Relaxed structures from a DFT study of the fcc Cu(001) / 7 F atoms per nm² / fcc Cu(001) junction

They can include metastable forms and reference structures, such as a clean host or a free molecule. Learned potentials proposed many of the starting structures, and made any amorphous part.

The stack (Cu122F4), relaxed in r2SCAN under constraints:
126
Lattice="7.5853 0 0 0 7.5853 0 0 0 39" pbc="T T F"
Cu 1.264 1.264 6.5
Cu 3.793 1.264 6.5
Cu 6.321 1.264 6.5
Cu 1.264 3.793 6.5
Cu 3.793 3.793 6.5
Cu 6.321 3.793 6.5
Cu 1.264 6.321 6.5
Cu 3.793 6.321 6.5
Cu 6.321 6.321 6.5
Cu 0 0 8.288
Cu 2.528 0 8.288
Cu 5.057 0 8.288
Cu 0 2.528 8.288
Cu 2.528 2.528 8.288
Cu 5.057 2.528 8.288
Cu 0 5.057 8.288
Cu 2.528 5.057 8.288
Cu 5.057 5.057 8.288
Cu 1.264 1.264 10.076
Cu 3.793 1.264 10.076
Cu 6.321 1.264 10.076
Cu 1.264 3.793 10.076
Cu 3.793 3.793 10.076
Cu 6.321 3.793 10.076
Cu 1.264 6.321 10.076
Cu 3.793 6.321 10.076
Cu 6.321 6.321 10.076
Cu 2.532 -0.001 11.871
Cu 7.584 0 11.862
Cu 2.532 2.528 11.87
Cu 5.054 2.529 11.872
Cu 7.583 2.529 11.865
Cu 0 5.057 11.864
Cu 2.531 5.058 11.873
Cu 5.054 5.059 11.875
Cu 5.055 7.583 11.874
Cu 1.26 1.264 13.648
Cu 1.26 3.79 13.65
Cu 3.792 1.263 13.67
Cu 6.326 1.264 13.654
Cu 3.79 3.793 13.671
Cu 6.326 3.793 13.654
Cu 1.26 6.324 13.657
Cu 3.785 6.323 13.679
Cu 6.335 6.32 13.654
Cu 2.507 2.524 15.449
Cu 5.071 2.525 15.441
Cu 5.078 5.066 15.435
Cu 5.08 7.58 15.44
Cu 0.002 0.008 15.47
Cu 2.507 0.011 15.459
Cu 0.002 2.524 15.465
Cu 0.004 5.052 15.468
Cu 2.505 5.051 15.453
Cu 3.8 1.255 17.186
Cu 1.251 3.803 17.24
Cu 3.81 3.8 17.164
Cu 6.282 3.783 17.233
Cu 1.284 6.323 17.243
Cu 3.793 6.317 17.201
Cu 6.3 6.327 17.234
Cu 1.285 1.257 17.267
Cu 6.292 1.275 17.253
Cu 5.003 0.011 18.99
F 0.05 1.279 18.998
Cu 4.896 2.519 18.99
F 2.107 2.849 18.962
F 7.415 3.869 19.003
Cu 4.994 5.047 18.99
Cu 2.583 5.072 18.989
F 7.544 6.357 18.995
Cu 2.595 7.567 18.99
Cu 1.285 1.251 20.714
Cu 6.29 1.273 20.726
Cu 1.253 3.795 20.728
Cu 6.275 3.782 20.749
Cu 1.282 6.319 20.733
Cu 6.297 6.326 20.745
Cu 3.795 1.256 20.79
Cu 3.802 3.797 20.811
Cu 3.79 6.315 20.777
Cu 2.504 0.007 22.52
Cu 7.584 0.004 22.51
Cu 0 2.522 22.514
Cu 2.502 2.522 22.528
Cu 5.067 2.523 22.538
Cu 0.002 5.049 22.51
Cu 2.499 5.047 22.523
Cu 5.074 5.063 22.543
Cu 5.076 7.579 22.537
Cu 1.257 1.261 24.33
Cu 3.788 1.26 24.311
Cu 6.322 1.262 24.323
Cu 1.257 3.788 24.329
Cu 3.786 3.791 24.31
Cu 6.322 3.79 24.323
Cu 1.257 6.32 24.32
Cu 3.782 6.32 24.302
Cu 6.33 6.318 24.324
Cu 2.525 2.526 26.112
Cu 5.053 2.526 26.112
Cu 7.582 2.526 26.112
Cu 2.525 5.054 26.112
Cu 5.053 5.054 26.112
Cu 7.582 5.054 26.112
Cu 2.525 7.583 26.112
Cu 5.053 7.583 26.112
Cu 7.582 7.583 26.112
Cu 1.261 1.261 27.9
Cu 3.789 1.261 27.9
Cu 6.317 1.261 27.9
Cu 1.261 3.79 27.9
Cu 3.789 3.79 27.9
Cu 6.317 3.79 27.9
Cu 1.261 6.318 27.9
Cu 3.789 6.318 27.9
Cu 6.317 6.318 27.9
Cu 2.525 2.526 29.688
Cu 5.053 2.526 29.688
Cu 7.582 2.526 29.688
Cu 2.525 5.054 29.688
Cu 5.053 5.054 29.688
Cu 7.582 5.054 29.688
Cu 2.525 7.583 29.688
Cu 5.053 7.583 29.688
Cu 7.582 7.583 29.688

The stack (Cu122F4), relaxed in r2SCAN under constraints:
126
Lattice="7.5853 0 0 0 7.5853 0 0 0 39" pbc="T T F"
Cu 1.264 1.264 6.5
Cu 3.793 1.264 6.5
Cu 6.321 1.264 6.5
Cu 1.264 3.793 6.5
Cu 3.793 3.793 6.5
Cu 6.321 3.793 6.5
Cu 1.264 6.321 6.5
Cu 3.793 6.321 6.5
Cu 6.321 6.321 6.5
Cu 0 0 8.288
Cu 2.528 0 8.288
Cu 5.057 0 8.288
Cu 0 2.528 8.288
Cu 2.528 2.528 8.288
Cu 5.057 2.528 8.288
Cu 0 5.057 8.288
Cu 2.528 5.057 8.288
Cu 5.057 5.057 8.288
Cu 1.264 1.264 10.076
Cu 3.793 1.264 10.076
Cu 6.321 1.264 10.076
Cu 1.264 3.793 10.076
Cu 3.793 3.793 10.076
Cu 6.321 3.793 10.076
Cu 1.264 6.321 10.076
Cu 3.793 6.321 10.076
Cu 6.321 6.321 10.076
Cu 2.532 0 11.87
Cu 5.054 0 11.872
Cu 7.583 0 11.866
Cu 0 2.528 11.864
Cu 2.531 2.53 11.873
Cu 5.054 2.53 11.875
Cu 2.532 5.056 11.871
Cu 5.055 5.055 11.874
Cu 7.585 5.057 11.862
Cu 1.26 1.262 13.65
Cu 1.26 6.321 13.648
Cu 3.79 1.265 13.671
Cu 6.326 1.264 13.654
Cu 1.26 3.795 13.657
Cu 3.785 3.794 13.679
Cu 6.335 3.792 13.653
Cu 3.792 6.32 13.67
Cu 6.326 6.321 13.654
Cu 5.078 2.538 15.434
Cu 5.08 5.052 15.439
Cu 2.507 7.581 15.45
Cu 5.071 7.582 15.441
Cu 0.005 2.524 15.468
Cu 2.505 2.522 15.454
Cu 0.003 5.065 15.469
Cu 2.507 5.068 15.459
Cu 0.002 7.581 15.464
Cu 1.251 1.274 17.241
Cu 3.81 1.272 17.165
Cu 6.281 1.254 17.231
Cu 1.285 3.795 17.244
Cu 3.794 3.789 17.201
Cu 6.301 3.799 17.234
Cu 3.801 6.313 17.187
Cu 1.285 6.313 17.266
Cu 6.292 6.332 17.252
F 2.111 0.328 18.967
F 7.416 1.342 19
Cu 2.585 2.544 18.989
Cu 4.996 2.519 18.99
F 7.546 3.83 18.994
Cu 2.596 5.039 18.99
Cu 5.005 5.069 18.99
F 0.055 6.338 18.998
Cu 4.899 7.576 18.989
Cu 1.255 1.268 20.73
Cu 6.278 1.254 20.748
Cu 1.285 3.791 20.734
Cu 6.3 3.798 20.744
Cu 1.288 6.309 20.715
Cu 6.293 6.331 20.725
Cu 3.805 1.269 20.812
Cu 3.793 3.788 20.777
Cu 3.798 6.313 20.79
Cu 0.004 2.521 22.511
Cu 2.503 2.519 22.524
Cu 5.077 2.536 22.543
Cu 0.002 5.062 22.511
Cu 2.507 5.065 22.52
Cu 5.079 5.051 22.537
Cu 0.002 7.579 22.515
Cu 2.505 7.579 22.528
Cu 5.07 7.581 22.538
Cu 1.26 1.261 24.329
Cu 3.789 1.263 24.31
Cu 6.325 1.262 24.323
Cu 1.26 3.792 24.32
Cu 3.785 3.792 24.302
Cu 6.333 3.79 24.324
Cu 1.26 6.319 24.33
Cu 3.791 6.318 24.311
Cu 6.325 6.32 24.324
Cu 0 2.527 26.113
Cu 2.528 2.527 26.113
Cu 5.056 2.527 26.113
Cu 0 5.055 26.113
Cu 2.528 5.055 26.113
Cu 5.056 5.055 26.113
Cu 0 7.583 26.113
Cu 2.528 7.583 26.113
Cu 5.056 7.583 26.113
Cu 1.264 1.262 27.901
Cu 3.792 1.262 27.901
Cu 6.321 1.262 27.901
Cu 1.264 3.791 27.901
Cu 3.792 3.791 27.901
Cu 6.321 3.791 27.901
Cu 1.264 6.319 27.901
Cu 3.792 6.319 27.901
Cu 6.321 6.319 27.901
Cu 0 2.527 29.688
Cu 2.528 2.527 29.688
Cu 5.056 2.527 29.688
Cu 0 5.055 29.688
Cu 2.528 5.055 29.688
Cu 5.056 5.055 29.688
Cu 0 7.583 29.688
Cu 2.528 7.583 29.688
Cu 5.056 7.583 29.688

The stack (Cu122F4), relaxed in r2SCAN under constraints:
126
Lattice="7.5853 0 0 0 7.5853 0 0 0 39" pbc="T T F"
Cu 1.264 1.264 6.5
Cu 3.793 1.264 6.5
Cu 6.321 1.264 6.5
Cu 1.264 3.793 6.5
Cu 3.793 3.793 6.5
Cu 6.321 3.793 6.5
Cu 1.264 6.321 6.5
Cu 3.793 6.321 6.5
Cu 6.321 6.321 6.5
Cu 0 0 8.288
Cu 2.528 0 8.288
Cu 5.057 0 8.288
Cu 0 2.528 8.288
Cu 2.528 2.528 8.288
Cu 5.057 2.528 8.288
Cu 0 5.057 8.288
Cu 2.528 5.057 8.288
Cu 5.057 5.057 8.288
Cu 1.264 1.264 10.076
Cu 3.793 1.264 10.076
Cu 6.321 1.264 10.076
Cu 1.264 3.793 10.076
Cu 3.793 3.793 10.076
Cu 6.321 3.793 10.076
Cu 1.264 6.321 10.076
Cu 3.793 6.321 10.076
Cu 6.321 6.321 10.076
Cu -0.001 2.531 11.879
Cu 2.53 2.529 11.878
Cu 5.055 2.534 11.886
Cu 0.002 5.061 11.86
Cu 2.529 5.061 11.858
Cu 5.055 5.06 11.867
Cu 0 7.581 11.864
Cu 2.528 7.581 11.865
Cu 5.058 7.574 11.863
Cu 6.312 1.243 13.645
Cu 3.796 1.241 13.651
Cu 1.266 1.25 13.652
Cu 1.268 3.813 13.658
Cu 3.783 3.813 13.666
Cu 6.328 3.817 13.662
Cu 1.268 6.32 13.673
Cu 3.785 6.321 13.677
Cu 6.327 6.318 13.677
Cu 0.008 0.041 15.441
Cu 5.05 0.02 15.444
Cu 2.534 2.524 15.398
Cu 5.059 2.529 15.411
Cu 7.578 2.515 15.375
Cu 2.517 0.027 15.464
Cu 2.538 5.033 15.469
Cu 5.056 5.038 15.451
Cu 7.58 5.066 15.453
Cu 3.779 1.318 17.197
Cu 6.328 1.327 17.197
Cu 1.272 1.421 17.198
Cu 3.809 3.728 17.197
Cu 6.303 3.739 17.197
F 0.923 4.207 17.219
F 2.51 6.258 17.196
F 5.018 6.355 17.206
F 7.507 6.493 17.197
Cu 2.516 0.03 18.936
Cu 2.536 5.037 18.926
Cu 5.054 5.039 18.947
Cu 0.008 0.042 18.958
Cu 5.049 0.024 18.956
Cu 2.535 2.523 19.001
Cu 5.059 2.531 18.987
Cu 7.577 2.513 19.024
Cu 7.576 5.072 18.95
Cu 1.266 1.253 20.748
Cu 1.268 3.816 20.741
Cu 3.781 3.815 20.731
Cu 6.326 3.818 20.736
Cu 1.268 6.322 20.726
Cu 3.784 6.322 20.72
Cu 6.325 6.32 20.722
Cu 3.796 1.244 20.75
Cu 6.311 1.246 20.755
Cu 2.529 2.531 22.519
Cu 5.054 2.538 22.51
Cu 7.584 2.534 22.517
Cu 0.001 5.064 22.54
Cu 2.528 5.064 22.542
Cu 5.053 5.064 22.532
Cu 2.527 7.582 22.536
Cu 5.057 7.574 22.536
Cu 7.584 7.582 22.535
Cu 1.263 1.269 24.317
Cu 3.794 1.269 24.314
Cu 6.318 1.27 24.313
Cu 1.263 3.791 24.318
Cu 3.792 3.792 24.317
Cu 6.319 3.792 24.316
Cu 1.263 6.325 24.323
Cu 3.791 6.324 24.326
Cu 6.32 6.323 24.324
Cu 2.527 0.002 26.113
Cu 5.056 0.002 26.113
Cu 7.584 0.002 26.113
Cu 2.527 2.531 26.113
Cu 5.056 2.531 26.113
Cu 7.584 2.531 26.113
Cu 2.527 5.059 26.113
Cu 5.056 5.059 26.113
Cu 7.584 5.059 26.113
Cu 1.263 1.267 27.901
Cu 3.792 1.267 27.901
Cu 6.32 1.267 27.901
Cu 1.263 3.795 27.901
Cu 3.792 3.795 27.901
Cu 6.32 3.795 27.901
Cu 1.263 6.323 27.901
Cu 3.792 6.323 27.901
Cu 6.32 6.323 27.901
Cu 2.527 0.002 29.688
Cu 5.056 0.002 29.688
Cu 7.584 0.002 29.688
Cu 2.527 2.531 29.688
Cu 5.056 2.531 29.688
Cu 7.584 2.531 29.688
Cu 2.527 5.059 29.688
Cu 5.056 5.059 29.688
Cu 7.584 5.059 29.688

The stack (Cu121F4), relaxed in r2SCAN under constraints:
125
Lattice="7.5853 0 0 0 7.5853 0 0 0 39" pbc="T T F"
Cu 1.264 1.264 6.5
Cu 3.793 1.264 6.5
Cu 6.321 1.264 6.5
Cu 1.264 3.793 6.5
Cu 3.793 3.793 6.5
Cu 6.321 3.793 6.5
Cu 1.264 6.321 6.5
Cu 3.793 6.321 6.5
Cu 6.321 6.321 6.5
Cu 0 0 8.288
Cu 2.528 0 8.288
Cu 5.057 0 8.288
Cu 0 2.528 8.288
Cu 2.528 2.528 8.288
Cu 5.057 2.528 8.288
Cu 0 5.057 8.288
Cu 2.528 5.057 8.288
Cu 5.057 5.057 8.288
Cu 1.264 1.264 10.076
Cu 3.793 1.264 10.076
Cu 6.321 1.264 10.076
Cu 1.264 3.793 10.076
Cu 3.793 3.793 10.076
Cu 6.321 3.793 10.076
Cu 1.264 6.321 10.076
Cu 3.793 6.321 10.076
Cu 6.321 6.321 10.076
Cu 0.001 0.001 11.867
Cu 2.531 0 11.871
Cu 0.001 2.528 11.867
Cu 2.531 2.528 11.871
Cu 5.055 2.53 11.872
Cu 0.002 5.057 11.869
Cu 2.528 5.057 11.875
Cu 5.052 5.057 11.875
Cu 5.055 7.583 11.872
Cu 6.325 1.264 13.65
Cu 1.265 1.264 13.663
Cu 3.797 1.264 13.666
Cu 1.257 3.783 13.658
Cu 3.792 3.79 13.674
Cu 6.324 3.792 13.658
Cu 1.257 6.331 13.658
Cu 3.792 6.324 13.674
Cu 6.324 6.322 13.658
Cu 2.497 5.057 15.433
Cu 5.055 5.057 15.449
Cu 0 0.008 15.473
Cu 2.526 0.002 15.46
Cu 5.074 0.01 15.46
Cu 0 2.52 15.473
Cu 2.526 2.527 15.46
Cu 5.074 2.518 15.46
Cu 0.005 5.057 15.456
Cu 1.324 1.264 17.245
Cu 3.806 1.264 17.221
Cu 3.781 3.797 17.208
Cu 6.274 3.8 17.194
Cu 3.781 6.317 17.209
Cu 6.274 6.313 17.194
Cu 6.36 1.264 17.272
Cu 1.269 3.797 17.251
Cu 1.269 6.317 17.251
F 0.135 1.265 18.994
F 5.205 1.263 18.976
Cu 2.614 2.562 18.986
F 7.186 3.749 18.992
Cu 2.556 5.057 18.986
Cu 4.977 5.057 18.986
F 7.185 6.367 18.992
Cu 2.614 7.553 18.985
Cu 1.319 1.265 20.724
Cu 6.348 1.265 20.694
Cu 1.258 3.798 20.712
Cu 1.257 6.316 20.712
Cu 3.802 1.265 20.75
Cu 3.773 3.796 20.761
Cu 6.26 3.801 20.779
Cu 3.773 6.318 20.761
Cu 6.26 6.314 20.779
Cu 2.516 0.001 22.508
Cu 5.066 0.011 22.512
Cu 7.576 0.009 22.496
Cu 2.516 2.528 22.508
Cu 5.066 2.518 22.512
Cu 7.576 2.52 22.496
Cu 2.486 5.057 22.53
Cu 5.045 5.057 22.523
Cu 7.58 5.057 22.513
Cu 1.256 1.265 24.305
Cu 3.786 1.265 24.303
Cu 6.316 1.265 24.32
Cu 1.248 3.785 24.309
Cu 3.782 3.791 24.297
Cu 6.314 3.793 24.312
Cu 1.248 6.33 24.309
Cu 3.782 6.324 24.297
Cu 6.314 6.322 24.312
Cu 2.518 0 26.101
Cu 5.047 0 26.101
Cu 7.575 0 26.101
Cu 2.518 2.529 26.101
Cu 5.047 2.529 26.101
Cu 7.575 2.529 26.101
Cu 2.518 5.057 26.101
Cu 5.047 5.057 26.101
Cu 7.575 5.057 26.101
Cu 1.254 1.265 27.888
Cu 3.783 1.265 27.888
Cu 6.311 1.265 27.888
Cu 1.254 3.793 27.888
Cu 3.783 3.793 27.888
Cu 6.311 3.793 27.888
Cu 1.254 6.322 27.888
Cu 3.783 6.322 27.888
Cu 6.311 6.322 27.888
Cu 2.518 0 29.676
Cu 5.047 0 29.676
Cu 7.575 0 29.676
Cu 2.518 2.529 29.676
Cu 5.047 2.529 29.676
Cu 7.575 2.529 29.676
Cu 2.518 5.057 29.676
Cu 5.047 5.057 29.676
Cu 7.575 5.057 29.676

The stack (Cu131F4), relaxed in r2SCAN under constraints:
135
Lattice="7.5853 0 0 0 7.5853 0 0 0 39" pbc="T T F"
Cu 1.264 1.264 6.5
Cu 3.793 1.264 6.5
Cu 6.321 1.264 6.5
Cu 1.264 3.793 6.5
Cu 3.793 3.793 6.5
Cu 6.321 3.793 6.5
Cu 1.264 6.321 6.5
Cu 3.793 6.321 6.5
Cu 6.321 6.321 6.5
Cu 0 0 8.288
Cu 2.528 0 8.288
Cu 5.057 0 8.288
Cu 0 2.528 8.288
Cu 2.528 2.528 8.288
Cu 5.057 2.528 8.288
Cu 0 5.057 8.288
Cu 2.528 5.057 8.288
Cu 5.057 5.057 8.288
Cu 1.264 1.264 10.076
Cu 3.793 1.264 10.076
Cu 6.321 1.264 10.076
Cu 1.264 3.793 10.076
Cu 3.793 3.793 10.076
Cu 6.321 3.793 10.076
Cu 1.264 6.321 10.076
Cu 3.793 6.321 10.076
Cu 6.321 6.321 10.076
Cu 0.001 2.528 11.867
Cu 2.528 2.527 11.864
Cu 5.056 2.528 11.867
Cu 0 5.059 11.874
Cu 2.528 5.06 11.869
Cu 5.057 5.059 11.874
Cu 0 7.585 11.868
Cu 2.528 7.582 11.868
Cu 5.057 7.585 11.868
Cu 1.267 1.262 13.652
Cu 3.79 1.262 13.652
Cu 6.321 1.268 13.655
Cu 1.269 3.787 13.653
Cu 3.788 3.787 13.653
Cu 6.321 3.787 13.654
Cu 1.264 6.326 13.669
Cu 3.793 6.326 13.67
Cu 6.321 6.332 13.665
Cu 0.009 2.523 15.45
Cu 5.048 2.522 15.45
Cu 0.004 5.059 15.426
Cu 2.528 5.05 15.445
Cu 5.053 5.058 15.426
Cu 0.002 0.018 15.46
Cu 5.055 0.018 15.46
Cu 2.528 2.51 15.46
Cu 2.528 7.584 15.464
Cu 6.321 1.257 17.246
Cu 1.276 3.788 17.211
Cu 3.782 3.788 17.211
Cu 6.321 3.864 17.152
Cu 1.258 6.3 17.233
Cu 3.798 6.299 17.233
Cu 6.321 6.332 17.219
Cu 1.273 1.237 17.256
Cu 3.784 1.237 17.256
F 6.324 2.722 18.783
Cu 0.014 5.048 19.002
Cu 2.529 4.998 19.004
Cu 5.044 5.047 19.002
Cu 0.02 7.498 19.005
Cu 2.528 7.452 19.044
Cu 5.035 7.496 19.001
F 1.224 2.305 19.169
F 3.837 2.307 19.168
F 6.314 0.822 20.364
Cu 6.322 3.56 20.731
Cu 1.26 3.684 20.765
Cu 3.798 3.684 20.765
Cu 6.322 6.093 20.849
Cu 1.262 6.19 20.819
Cu 3.796 6.189 20.819
Cu 1.266 1.105 20.865
Cu 3.794 1.105 20.865
Cu 2.53 2.399 22.584
Cu 5.061 2.377 22.601
Cu 7.583 2.377 22.601
Cu 2.529 4.888 22.576
Cu 5.061 4.862 22.564
Cu 7.583 4.863 22.564
Cu 0.002 7.423 22.62
Cu 2.53 7.446 22.588
Cu 5.056 7.422 22.62
Cu 1.265 1.112 24.379
Cu 3.794 1.112 24.379
Cu 6.322 1.105 24.373
Cu 1.268 3.639 24.39
Cu 3.791 3.639 24.39
Cu 6.322 3.628 24.385
Cu 6.322 6.148 24.361
Cu 1.271 6.151 24.367
Cu 3.788 6.151 24.368
Cu 0 2.366 26.171
Cu 2.529 2.368 26.167
Cu 5.059 2.366 26.171
Cu 0.001 4.899 26.164
Cu 2.529 4.9 26.174
Cu 5.058 4.899 26.165
Cu 0 7.421 26.162
Cu 2.529 7.424 26.156
Cu 5.059 7.421 26.162
Cu 1.265 1.103 27.96
Cu 3.794 1.103 27.96
Cu 6.322 1.103 27.96
Cu 1.265 3.632 27.96
Cu 3.794 3.632 27.96
Cu 6.322 3.632 27.96
Cu 1.265 6.16 27.96
Cu 3.794 6.16 27.96
Cu 6.322 6.16 27.96
Cu 0.001 2.368 29.747
Cu 2.529 2.368 29.747
Cu 5.058 2.368 29.747
Cu 0.001 4.896 29.747
Cu 2.529 4.896 29.747
Cu 5.058 4.896 29.747
Cu 0.001 7.425 29.747
Cu 2.529 7.425 29.747
Cu 5.058 7.425 29.747
Cu 1.265 1.103 31.535
Cu 3.794 1.103 31.535
Cu 6.322 1.103 31.535
Cu 1.265 3.632 31.535
Cu 3.794 3.632 31.535
Cu 6.322 3.632 31.535
Cu 1.265 6.16 31.535
Cu 3.794 6.16 31.535
Cu 6.322 6.16 31.535

The stack (Cu123F4), relaxed in r2SCAN under constraints:
127
Lattice="7.5853 0 0 0 7.5853 0 0 0 39" pbc="T T F"
Cu 1.264 1.264 6.5
Cu 3.793 1.264 6.5
Cu 6.321 1.264 6.5
Cu 1.264 3.793 6.5
Cu 3.793 3.793 6.5
Cu 6.321 3.793 6.5
Cu 1.264 6.321 6.5
Cu 3.793 6.321 6.5
Cu 6.321 6.321 6.5
Cu 0 0 8.288
Cu 2.528 0 8.288
Cu 5.057 0 8.288
Cu 0 2.528 8.288
Cu 2.528 2.528 8.288
Cu 5.057 2.528 8.288
Cu 0 5.057 8.288
Cu 2.528 5.057 8.288
Cu 5.057 5.057 8.288
Cu 1.264 1.264 10.076
Cu 3.793 1.264 10.076
Cu 6.321 1.264 10.076
Cu 1.264 3.793 10.076
Cu 3.793 3.793 10.076
Cu 6.321 3.793 10.076
Cu 1.264 6.321 10.076
Cu 3.793 6.321 10.076
Cu 6.321 6.321 10.076
Cu 0 0 11.86
Cu 2.53 0 11.865
Cu 5.055 0 11.865
Cu 0 2.529 11.873
Cu 2.53 2.528 11.873
Cu 5.055 2.528 11.873
Cu 0 5.056 11.873
Cu 2.53 5.057 11.873
Cu 5.055 5.057 11.873
Cu 1.264 1.256 13.653
Cu 3.793 1.254 13.669
Cu 6.321 1.256 13.653
Cu 1.264 3.793 13.664
Cu 3.793 3.793 13.666
Cu 6.321 3.793 13.664
Cu 1.264 6.33 13.653
Cu 3.793 6.331 13.669
Cu 6.321 6.33 13.653
Cu 0 2.494 15.444
Cu 2.534 2.508 15.444
Cu 5.051 2.508 15.444
Cu 0 5.091 15.444
Cu 2.534 5.077 15.444
Cu 5.051 5.078 15.444
Cu 0 0 15.48
Cu 2.518 0 15.478
Cu 5.068 0 15.478
Cu 1.284 3.793 17.093
Cu 6.301 3.793 17.093
Cu 3.793 3.793 17.245
Cu 1.276 1.249 17.28
Cu 6.309 1.25 17.281
Cu 3.793 1.259 17.262
Cu 1.276 6.336 17.28
Cu 3.792 6.326 17.262
Cu 6.309 6.336 17.28
Cu 2.565 0 19.109
Cu 5.02 0 19.109
F 7.585 1.345 19.138
Cu 2.624 2.442 19.107
Cu 4.961 2.442 19.107
F 1.113 3.792 19.108
F 6.472 3.793 19.109
Cu 2.624 5.143 19.107
Cu 4.96 5.144 19.107
F 0 6.241 19.142
Cu 1.279 1.252 20.936
Cu 6.305 1.252 20.936
Cu 1.279 6.334 20.936
Cu 6.305 6.334 20.936
Cu 3.792 1.26 20.954
Cu 3.792 3.793 20.971
Cu 3.792 6.325 20.954
Cu 1.284 3.793 21.125
Cu 6.299 3.793 21.125
Cu 2.515 0 22.737
Cu 5.069 0 22.737
Cu 7.585 0 22.741
Cu 2.533 2.508 22.774
Cu 5.051 2.508 22.774
Cu 7.585 2.496 22.775
Cu 2.532 5.077 22.773
Cu 5.051 5.077 22.774
Cu 7.585 5.089 22.776
Cu 3.792 1.254 24.548
Cu 3.792 6.331 24.548
Cu 1.263 1.258 24.564
Cu 6.321 1.258 24.564
Cu 1.263 3.793 24.557
Cu 3.792 3.793 24.553
Cu 6.321 3.793 24.557
Cu 1.263 6.328 24.563
Cu 6.321 6.328 24.563
Cu 2.528 0 26.351
Cu 5.056 0 26.351
Cu 7.584 0 26.351
Cu 2.528 2.529 26.351
Cu 5.056 2.529 26.351
Cu 7.584 2.529 26.351
Cu 2.528 5.057 26.351
Cu 5.056 5.057 26.351
Cu 7.584 5.057 26.351
Cu 1.263 1.264 28.139
Cu 3.792 1.264 28.139
Cu 6.32 1.264 28.139
Cu 1.263 3.793 28.139
Cu 3.792 3.793 28.139
Cu 6.32 3.793 28.139
Cu 1.263 6.321 28.139
Cu 3.792 6.321 28.139
Cu 6.32 6.321 28.139
Cu 2.528 0 29.927
Cu 5.056 0 29.927
Cu 7.584 0 29.927
Cu 2.528 2.529 29.927
Cu 5.056 2.529 29.927
Cu 7.584 2.529 29.927
Cu 2.528 5.057 29.927
Cu 5.056 5.057 29.927
Cu 7.584 5.057 29.927

The stack (Cu121F4), relaxed in r2SCAN under constraints:
125
Lattice="7.5853 0 0 0 7.5853 0 0 0 39" pbc="T T F"
Cu 1.264 1.264 6.5
Cu 3.793 1.264 6.5
Cu 6.321 1.264 6.5
Cu 1.264 3.793 6.5
Cu 3.793 3.793 6.5
Cu 6.321 3.793 6.5
Cu 1.264 6.321 6.5
Cu 3.793 6.321 6.5
Cu 6.321 6.321 6.5
Cu 0 0 8.288
Cu 2.528 0 8.288
Cu 5.057 0 8.288
Cu 0 2.528 8.288
Cu 2.528 2.528 8.288
Cu 5.057 2.528 8.288
Cu 0 5.057 8.288
Cu 2.528 5.057 8.288
Cu 5.057 5.057 8.288
Cu 1.264 1.264 10.076
Cu 3.793 1.264 10.076
Cu 6.321 1.264 10.076
Cu 1.264 3.793 10.076
Cu 3.793 3.793 10.076
Cu 6.321 3.793 10.076
Cu 1.264 6.321 10.076
Cu 3.793 6.321 10.076
Cu 6.321 6.321 10.076
Cu -0.001 -0.001 11.865
Cu 5.059 0.001 11.86
Cu 0.002 2.528 11.871
Cu 2.526 2.528 11.884
Cu 5.056 2.528 11.859
Cu -0.001 5.058 11.865
Cu 2.528 5.059 11.878
Cu 5.059 5.056 11.86
Cu 2.528 7.583 11.878
Cu 1.257 1.252 13.665
Cu 3.803 1.259 13.657
Cu 6.316 1.263 13.662
Cu 1.257 3.805 13.665
Cu 3.803 3.797 13.657
Cu 6.316 3.794 13.662
Cu 1.254 6.321 13.671
Cu 3.811 6.321 13.654
Cu 6.318 6.321 13.662
Cu 0.017 0.001 15.441
Cu 0.002 2.529 15.419
Cu 2.53 2.528 15.413
Cu 5.026 2.528 15.436
Cu 0.018 5.056 15.441
Cu 2.555 5.071 15.449
Cu 2.555 7.571 15.449
Cu 5.021 0.003 15.45
Cu 5.021 5.054 15.45
F 6.277 0.023 17.092
F 6.278 5.035 17.091
Cu 1.272 1.28 17.163
Cu 3.717 1.252 17.232
Cu 1.272 3.777 17.163
Cu 3.717 3.804 17.232
Cu 1.335 6.321 17.181
F 6.093 2.529 17.308
Cu 3.836 6.321 17.318
Cu 7.401 0.013 18.817
Cu 7.401 5.045 18.817
Cu 7.502 2.529 18.892
Cu 2.367 0.027 18.967
Cu 2.449 2.528 18.963
Cu 4.935 2.528 18.997
Cu 2.367 5.03 18.967
F 4.946 6.32 19.028
Cu 1.067 6.321 20.627
Cu 1.093 1.256 20.673
Cu 3.681 1.262 20.696
Cu 6.2 1.266 20.699
Cu 1.093 3.8 20.673
Cu 3.681 3.794 20.696
Cu 6.2 3.791 20.699
Cu 3.626 6.321 20.694
Cu 6.198 6.321 20.675
Cu 2.383 5.06 22.44
Cu 2.383 7.582 22.439
Cu 2.374 2.528 22.459
Cu 4.923 2.528 22.477
Cu 7.457 2.528 22.494
Cu 4.916 5.06 22.467
Cu 7.434 5.064 22.47
Cu 4.916 7.582 22.467
Cu 7.434 7.578 22.47
Cu 3.645 1.263 24.248
Cu 3.645 3.794 24.248
Cu 1.126 1.255 24.253
Cu 6.179 1.262 24.262
Cu 1.126 3.802 24.253
Cu 6.179 3.794 24.262
Cu 1.125 6.321 24.251
Cu 3.645 6.321 24.256
Cu 6.175 6.321 24.266
Cu 2.385 0 26.049
Cu 4.914 0 26.049
Cu 7.442 0 26.049
Cu 2.385 2.528 26.049
Cu 4.914 2.528 26.049
Cu 7.442 2.528 26.049
Cu 2.385 5.057 26.049
Cu 4.914 5.057 26.049
Cu 7.442 5.057 26.049
Cu 1.121 1.264 27.837
Cu 3.649 1.264 27.837
Cu 6.178 1.264 27.837
Cu 1.121 3.793 27.837
Cu 3.649 3.793 27.837
Cu 6.178 3.793 27.837
Cu 1.121 6.321 27.837
Cu 3.649 6.321 27.837
Cu 6.178 6.321 27.837
Cu 2.385 0 29.625
Cu 4.914 0 29.625
Cu 7.442 0 29.625
Cu 2.385 2.528 29.625
Cu 4.914 2.528 29.625
Cu 7.442 2.528 29.625
Cu 2.385 5.057 29.625
Cu 4.914 5.057 29.625
Cu 7.442 5.057 29.625
